Relaxed structures: P-31c Ti3O(0001) on Fm-3m MgS(100)

3 cells of Ti3O(0001) on 5 of MgS(100), with [11-20] along [001]; the film is strained by +1.0% and −2.8% in the plane and +0.6% along its normal. The learned potential PET-MAD placed the film on the substrate, for up to three pairs of terminations. DFT then relaxed up to 6 Å on each side of the interface, with the rest of the substrate held and the rest of the film rigid, and the same atoms of each slab alone.

The interface (35 Mg, 18 O, 35 S and 54 Ti atoms), relaxed in r2SCAN+rVV10:
142
Lattice="3.6629 3.6629 0 -10.9889 7.3259 0 0 0 44.8" pbc="T T F"
S -1.833 1.828 7.075
S -5.496 5.491 7.075
S -1.833 5.491 7.075
S -9.159 9.153 7.075
S -5.496 9.153 7.075
Mg -3.666 3.662 7.259
Mg -0.003 3.662 7.259
Mg 3.66 3.662 7.259
Mg -7.329 7.325 7.259
Mg -3.666 7.325 7.259
Mg -1.832 1.83 9.687
Mg 1.831 1.831 9.687
Mg -5.495 5.494 9.687
Mg -1.832 5.494 9.687
Mg -5.495 9.156 9.687
S -3.664 3.66 9.767
S -0.001 3.66 9.767
S -7.327 7.323 9.767
S -3.664 7.323 9.767
S -7.327 10.986 9.767
Mg 0 0 12.331
S -1.831 1.831 12.331
S 1.831 1.832 12.331
Mg -3.663 3.663 12.331
Mg 0 3.663 12.331
S -5.494 5.494 12.331
S -1.832 5.494 12.331
Mg -7.326 7.326 12.331
Mg -3.663 7.326 12.331
S -5.494 9.157 12.331
S 0 0 14.921
Mg -1.831 1.831 14.921
Mg 1.831 1.831 14.921
S -3.663 3.663 14.921
S 0 3.663 14.921
Mg -5.494 5.494 14.921
Mg -1.832 5.494 14.921
S -7.326 7.326 14.921
S -3.663 7.326 14.921
Mg -5.494 9.157 14.921
Mg 0 0 17.511
S -1.831 1.831 17.511
S 1.831 1.832 17.511
Mg -3.663 3.663 17.511
Mg 0 3.663 17.511
S -5.494 5.494 17.511
S -1.832 5.494 17.511
Mg -7.326 7.326 17.511
Mg -3.663 7.326 17.511
S -5.494 9.157 17.511
S 0.005 0.01 20.112
S -3.643 3.654 20.101
S 0 3.655 20.119
Mg -5.501 5.484 20.122
Mg -1.82 5.502 20.141
S -7.334 7.324 20.077
S -3.661 7.311 20.07
Mg -5.492 9.14 20.138
Mg -9.14 9.162 20.147
Mg -1.836 1.823 20.154
Mg -0.005 3.626 22.629
Mg -3.655 3.724 22.613
Mg -10.929 7.325 22.621
Mg -7.345 7.287 22.589
Mg -3.675 7.279 22.582
S -5.555 5.475 22.709
S -1.821 5.541 22.825
S -5.476 9.072 22.797
S -9.087 9.157 22.819
S -1.866 1.827 22.887
Ti 1.903 3.626 24.927
Ti -5.61 3.978 24.945
Ti -0.115 5.555 24.931
Ti -5.164 6.826 25.019
Ti -7.074 8.99 24.961
Ti -7.841 5.958 25.093
Ti -0.949 2.735 25.178
Ti -2.978 4.952 25.156
Ti -9.867 8.128 25.161
Ti -2.685 3.103 27.223
Ti -6.684 7.277 27.238
Ti -3.838 7.933 27.176
Ti -8.745 9.249 27.242
Ti -0.571 1.099 27.307
Ti 0.263 3.963 27.26
Ti -4.679 5.193 27.292
Ti -1.776 5.992 27.275
Ti -9.485 6.401 27.266
O -2.195 1.521 28.519
O 0.646 2.337 28.529
O -4.247 3.563 28.524
O -3.412 6.388 28.516
O -8.287 7.633 28.512
O -5.43 8.444 28.5
Ti -0.979 2.742 29.775
Ti 1.857 3.551 29.774
Ti -5.865 3.949 29.775
Ti -3.027 4.767 29.77
Ti -0.117 5.633 29.8
Ti -7.884 5.992 29.753
Ti -4.997 6.864 29.796
Ti -9.869 8.078 29.801
Ti -7.067 8.851 29.763
Ti -0.641 1.048 31.984
Ti -2.622 3.116 32.012
Ti 0.205 3.942 32.003
Ti -4.679 5.163 32.003
Ti -1.862 5.932 31.984
Ti -9.563 6.384 32.003
Ti -6.746 7.153 31.984
Ti -3.843 8 32.012
Ti -8.727 9.221 32.012
O -1.417 4.333 33.261
O 1.427 5.152 33.27
O -6.301 5.554 33.261
O -3.457 6.373 33.27
O -8.341 7.594 33.27
O -7.522 10.438 33.261
Ti -1.024 2.708 34.507
Ti 1.865 3.548 34.523
Ti -3.019 4.769 34.523
Ti -0.203 5.547 34.495
Ti -7.903 5.99 34.523
Ti -5.087 6.768 34.495
Ti -2.245 7.592 34.507
Ti -9.971 7.989 34.495
Ti -7.129 8.813 34.507
Ti -0.638 1.119 36.787
Ti -2.724 3.04 36.764
Ti 0.236 3.903 36.774
Ti -4.648 5.124 36.774
Ti -1.859 6.003 36.787
Ti -6.743 7.223 36.787
Ti -3.945 7.924 36.764
Ti -8.829 9.145 36.764
Ti -5.869 10.008 36.774
O 0.564 2.273 37.733
O -4.319 3.494 37.733
O 1.39 5.104 37.73
O -3.494 6.325 37.73
O -8.378 7.546 37.73
O -5.541 8.378 37.733

The strained slab of P-31c Ti3O(0001) alone (18 O and 54 Ti atoms), relaxed in r2SCAN+rVV10:
72
Lattice="3.6629 3.6629 0 -10.9889 7.3259 0 0 0 25.92" pbc="T T F"
Ti -0.925 2.758 6.64
Ti 1.91 3.578 6.638
Ti -5.809 3.98 6.64
Ti -2.973 4.798 6.638
Ti -0.158 5.572 6.607
Ti -7.858 6.019 6.638
Ti -5.042 6.793 6.606
Ti -9.926 8.014 6.607
Ti -7.03 8.863 6.64
Ti -0.577 1.091 8.825
Ti -2.67 3.058 8.775
Ti 0.248 3.931 8.827
Ti -4.636 5.152 8.827
Ti -1.798 5.974 8.825
Ti -9.52 6.373 8.828
Ti -6.682 7.195 8.825
Ti -3.892 7.942 8.775
Ti -8.775 9.163 8.775
O -2.195 1.483 10.082
O 0.635 2.308 10.085
O -4.249 3.53 10.085
O -3.416 6.367 10.082
O -8.3 7.588 10.082
O -5.47 8.413 10.085
Ti -0.988 2.708 11.338
Ti 1.854 3.515 11.332
Ti -5.872 3.929 11.338
Ti -3.03 4.736 11.332
Ti -7.914 5.957 11.332
Ti -7.093 8.812 11.338
Ti -0.122 5.604 11.364
Ti -5.006 6.825 11.364
Ti -9.89 8.046 11.364
Ti -0.652 1.013 13.548
Ti -1.873 5.897 13.548
Ti -6.757 7.118 13.548
Ti -2.633 3.081 13.576
Ti 0.194 3.907 13.567
Ti -4.69 5.128 13.567
Ti -3.854 7.965 13.576
Ti -8.738 9.185 13.576
Ti -5.911 10.011 13.567
O -1.428 4.298 14.826
O 1.416 5.116 14.834
O -6.312 5.519 14.826
O -3.468 6.337 14.834
O -8.352 7.558 14.834
O -7.533 10.403 14.826
Ti -1.034 2.673 16.071
Ti 1.854 3.513 16.087
Ti -3.03 4.734 16.087
Ti -0.214 5.511 16.059
Ti -7.914 5.955 16.087
Ti -5.098 6.732 16.059
Ti -2.256 7.557 16.071
Ti -9.982 7.953 16.059
Ti -7.139 8.778 16.071
Ti -2.735 3.005 18.328
Ti 0.225 3.868 18.338
Ti -4.659 5.089 18.338
Ti -3.956 7.889 18.328
Ti -8.84 9.11 18.328
Ti -5.88 9.973 18.338
Ti -0.649 1.083 18.351
Ti -1.87 5.967 18.351
Ti -6.754 7.188 18.351
O 0.553 2.237 19.297
O -4.33 3.458 19.297
O 1.379 5.069 19.294
O -3.505 6.29 19.294
O -8.389 7.511 19.294
O -5.552 8.342 19.297

The interface (35 Mg, 18 O, 35 S and 54 Ti atoms), relaxed in r2SCAN+rVV10:
142
Lattice="3.6629 3.6629 0 -10.9889 7.3259 0 0 0 44.8" pbc="T T F"
S -1.833 1.828 6.742
S -5.496 5.491 6.742
S -1.833 5.491 6.742
S -9.159 9.153 6.742
S -5.496 9.153 6.742
Mg -3.666 3.662 6.926
Mg -0.003 3.662 6.926
Mg 3.66 3.662 6.926
Mg -7.329 7.325 6.926
Mg -3.666 7.325 6.926
Mg -1.832 1.83 9.354
Mg 1.831 1.831 9.354
S -3.664 3.66 9.433
S -0.001 3.66 9.433
Mg -5.495 5.494 9.354
Mg -1.832 5.494 9.354
S -7.327 7.323 9.433
S -3.664 7.323 9.433
Mg -5.495 9.156 9.354
S -7.327 10.986 9.433
Mg 0 0 11.997
S -1.831 1.831 11.997
S 1.831 1.832 11.997
Mg -3.663 3.663 11.997
Mg 0 3.663 11.997
S -5.494 5.494 11.997
S -1.832 5.494 11.997
Mg -7.326 7.326 11.997
Mg -3.663 7.326 11.997
S -5.494 9.157 11.997
S 0 0 14.588
Mg -1.831 1.831 14.588
Mg 1.831 1.831 14.588
S -3.663 3.663 14.588
S 0 3.663 14.588
Mg -5.494 5.494 14.588
Mg -1.832 5.494 14.588
S -7.326 7.326 14.588
S -3.663 7.326 14.588
Mg -5.494 9.157 14.588
Mg 0 0 17.177
S -1.831 1.831 17.177
S 1.831 1.832 17.177
Mg -3.663 3.663 17.177
Mg 0 3.663 17.177
S -5.494 5.494 17.177
S -1.832 5.494 17.177
Mg -7.326 7.326 17.177
Mg -3.663 7.326 17.177
S -5.494 9.157 17.177
S -0.064 0.059 19.7
Mg -1.819 1.836 19.689
Mg -5.5 5.511 19.702
S -7.269 7.252 19.72
Mg -9.142 9.134 19.672
Mg -5.524 9.167 19.732
S -3.656 3.669 19.939
S -0.036 3.717 19.911
S -3.614 7.288 19.901
Mg -1.819 5.493 19.992
S -9.091 9.094 22.03
S -5.553 9.185 22.143
Mg -10.879 7.259 22.366
Mg -3.741 3.8 22.484
Mg -7.395 7.393 22.543
Mg -3.785 7.538 22.632
S -1.822 5.552 22.651
Mg 0.334 3.482 22.814
S -5.514 5.595 23.14
S -1.506 1.637 23.356
O -3.453 3.635 24.395
O -4.412 8.292 24.484
O 1.32 2.545 24.557
Ti -2.167 4.843 25.253
Ti -6.154 8.964 25.32
Ti -7.071 6.047 25.446
Ti -9.054 8.18 25.42
Ti -3.028 2.047 25.489
Ti 2.662 3.608 25.479
Ti -5.004 4.038 25.511
Ti -0.178 2.878 25.646
Ti -4.134 6.859 25.659
Ti -1.062 5.99 27.633
Ti -5.898 7.253 27.647
Ti 0.222 1.151 27.667
Ti -1.832 3.229 27.731
Ti 1.066 4.056 27.729
Ti -6.657 4.448 27.735
Ti -3.815 5.206 27.73
Ti -8.713 6.482 27.659
Ti -7.86 9.309 27.665
O -7.495 7.695 28.945
O -6.66 10.534 28.944
O -1.379 1.602 28.968
O -0.566 4.438 28.964
O -5.438 5.669 28.966
O -2.609 6.473 28.97
Ti -0.175 2.814 30.209
Ti 2.725 3.66 30.235
Ti -5.059 4.035 30.209
Ti -2.159 4.881 30.235
Ti 0.659 5.652 30.214
Ti -7.043 6.102 30.235
Ti -4.225 6.872 30.214
Ti -9.109 8.093 30.214
Ti -6.28 8.919 30.209
Ti -1.805 3.221 32.448
Ti 1.011 3.99 32.429
Ti -3.873 5.211 32.429
Ti -8.757 6.432 32.429
Ti -3.026 8.104 32.448
Ti -7.91 9.325 32.448
Ti 0.251 1.174 32.456
Ti -0.97 6.058 32.456
Ti -5.854 7.279 32.456
O 1.455 2.389 33.704
O -3.429 3.61 33.704
O -0.585 4.431 33.715
O -5.468 5.652 33.715
O -4.65 8.494 33.704
O -6.689 10.536 33.715
Ti 2.668 3.6 34.943
Ti -2.216 4.821 34.943
Ti -7.1 6.042 34.943
Ti -0.151 2.826 34.961
Ti -5.034 4.047 34.961
Ti 0.625 5.643 34.957
Ti -4.259 6.864 34.957
Ti -9.143 8.085 34.957
Ti -6.255 8.931 34.961
Ti 0.184 1.081 37.158
Ti -1.799 3.216 37.172
Ti 0.955 3.981 37.169
Ti -3.929 5.202 37.169
Ti -1.037 5.965 37.158
Ti -8.813 6.423 37.169
Ti -5.921 7.186 37.158
Ti -3.02 8.1 37.172
Ti -7.904 9.321 37.172
O -0.636 4.379 38.178
O -5.52 5.6 38.178
O -6.741 10.484 38.178

The strained slab of P-31c Ti3O(0001) alone (18 O and 54 Ti atoms), relaxed in r2SCAN+rVV10:
72
Lattice="3.6629 3.6629 0 -10.9889 7.3259 0 0 0 26.88" pbc="T T F"
O 1.432 2.39 6.604
O -3.452 3.611 6.604
O -4.673 8.495 6.604
Ti -3.03 2.02 7.608
Ti -0.16 2.806 7.606
Ti 2.602 3.563 7.571
Ti -5.044 4.027 7.606
Ti -2.282 4.784 7.571
Ti -7.166 6.005 7.571
Ti -4.251 6.904 7.608
Ti -9.135 8.125 7.608
Ti -6.265 8.91 7.606
Ti 0.137 1.094 9.769
Ti -1.852 3.174 9.816
Ti 0.995 3.99 9.814
Ti -3.889 5.21 9.814
Ti -1.084 5.978 9.769
Ti -8.773 6.431 9.814
Ti -5.968 7.199 9.769
Ti -3.073 8.058 9.816
Ti -7.957 9.279 9.816
O -1.453 1.547 11.069
O -0.628 4.391 11.066
O -5.512 5.612 11.066
O -2.674 6.431 11.069
O -7.558 7.652 11.069
O -6.733 10.496 11.066
Ti -0.243 2.766 12.318
Ti 2.657 3.612 12.344
Ti -5.127 3.987 12.318
Ti -2.227 4.833 12.344
Ti 0.591 5.604 12.323
Ti -7.111 6.054 12.344
Ti -4.293 6.824 12.323
Ti -9.177 8.045 12.323
Ti -6.348 8.871 12.318
Ti 0.943 3.942 14.538
Ti -3.941 5.163 14.538
Ti -8.825 6.384 14.538
Ti 0.183 1.126 14.565
Ti -1.874 3.173 14.557
Ti -1.038 6.01 14.565
Ti -5.922 7.231 14.565
Ti -3.095 8.056 14.557
Ti -7.978 9.277 14.557
O 1.387 2.341 15.813
O -3.497 3.562 15.813
O -0.653 4.383 15.824
O -5.537 5.604 15.824
O -4.718 8.446 15.813
O -6.758 10.488 15.824
Ti -0.219 2.778 17.07
Ti 2.6 3.552 17.051
Ti -5.103 3.999 17.07
Ti -2.284 4.773 17.051
Ti 0.557 5.595 17.066
Ti -7.168 5.994 17.051
Ti -4.327 6.816 17.066
Ti -9.211 8.037 17.066
Ti -6.324 8.883 17.07
Ti 0.116 1.034 19.267
Ti -1.867 3.168 19.281
Ti 0.887 3.933 19.278
Ti -3.997 5.154 19.278
Ti -1.105 5.918 19.267
Ti -8.881 6.375 19.278
Ti -5.989 7.138 19.267
Ti -3.088 8.052 19.281
Ti -7.972 9.273 19.281
O -0.704 4.331 20.287
O -5.588 5.552 20.287
O -6.809 10.436 20.287
